Relaxed surfaces of Y2Hf2N3 (R-3m)

Miller indices refer to the conventional cell with roughly a = 3.4 Å, c = 31.6 Å. A slab's termination, or an adsorbate's site, needn't be the most stable one. Unless it was free, the lattice is the bulk crystal's, which may come from another functional.

A (1 0 -1 22) slab (16 Hf, 24 N and 16 Y atoms, net moment 4.5 μB), relaxed in r2SCAN:
56
Lattice="3.3329 0 0 0 23.8052 0 0 0 25.4499" pbc="T T F"
Y 1.666 20.389 7.571
Hf 0 8.537 8.006
N 1.666 18.285 8.205
Y 1.666 16.084 8.426
Hf 0 4.313 8.52
N 0 10.443 8.629
N 0 2.342 8.713
Y 0 23.529 8.755
N 0 20.967 9.038
Hf 1.666 11.397 9.294
N 1.666 13.48 9.49
Y 0 18.572 9.729
N 1.666 4.681 9.883
Hf 1.666 6.935 9.959
N 0 16.227 10.188
Y 1.666 2.213 10.281
N 1.666 23.62 10.338
Hf 0 14.082 10.538
Y 1.666 21.245 10.854
Hf 0 9.366 11.222
N 0 7.145 11.53
N 1.666 18.887 11.504
Y 0 4.756 11.794
Hf 1.666 16.66 11.785
N 0 2.369 12.018
Y 0 23.774 12.23
Hf 1.666 11.817 12.539
N 0 21.417 12.616
N 1.666 9.641 12.834
Hf 0 19.24 12.911
Y 1.666 7.283 13.22
N 1.666 4.883 13.432
Y 1.666 2.497 13.656
Hf 0 14.398 13.665
N 1.666 0.108 13.92
N 0 12.17 13.946
Hf 1.666 21.691 14.227
Y 0 9.813 14.596
Hf 1.666 16.975 14.912
N 0 7.437 15.111
Y 0 5.04 15.169
N 1.666 14.83 15.262
Hf 0 0.318 15.491
N 0 2.571 15.566
Y 1.666 12.485 15.721
N 0 17.577 15.96
Hf 0 19.661 16.156
N 1.666 10.09 16.412
N 1.666 4.91 16.737
Y 1.666 7.528 16.695
N 1.666 20.614 16.821
Hf 1.666 2.94 16.93
Y 0 14.973 17.024
N 0 12.772 17.244
Hf 1.666 22.52 17.444
Y 0 10.669 17.879

A (0 1 -1 20) slab (16 Hf, 24 N and 16 Y atoms, net moment 7.5 μB), relaxed in r2SCAN:
56
Lattice="3.3329 0 0 0 22.1117 0 0 0 29.5483" pbc="T T F"
Hf 0 5.925 7.784
N 1.666 7.184 8.146
Hf 1.666 3.352 9.05
Y 0 9.075 9.055
N 0 4.825 9.557
N 1.666 10.524 9.775
Hf 0 0.95 10.484
Y 1.666 6.425 10.483
Y 0 12.02 10.7
N 1.666 2.331 11.016
N 0 7.963 11.062
N 1.666 13.552 11.718
Y 0 3.898 11.841
Y 1.666 9.453 11.946
Hf 1.666 20.608 11.918
N 0 21.967 12.448
Hf 0 14.653 12.53
N 1.666 5.429 12.588
N 0 10.952 12.776
Y 1.666 1.474 13.303
Y 0 6.943 13.348
Hf 0 18.058 13.425
Hf 1.666 12.243 13.592
N 1.666 19.52 13.82
N 0 3.006 14.064
N 1.666 8.415 14.129
Hf 0 9.82 14.698
Y 1.666 4.515 14.793
Y 0 21.134 14.755
Hf 1.666 15.829 14.85
N 0 17.234 15.42
N 1.666 0.531 15.484
N 0 6.129 15.728
Hf 0 13.406 15.957
Hf 1.666 7.591 16.123
Y 0 2.063 16.246
Y 1.666 18.706 16.2
N 1.666 14.697 16.772
Hf 1.666 10.996 17.018
N 0 20.22 16.961
N 1.666 3.682 17.1
Hf 0 5.041 17.63
Y 0 16.196 17.602
Y 1.666 21.752 17.707
N 0 12.097 17.83
N 0 1.207 18.532
N 1.666 17.687 18.486
Y 1.666 13.629 18.848
Hf 1.666 2.588 19.064
Y 0 19.225 19.065
N 0 15.125 19.773
N 1.666 20.824 19.992
Hf 0 0.185 20.498
Y 1.666 16.574 20.494
N 0 18.465 21.402
Hf 1.666 19.724 21.764
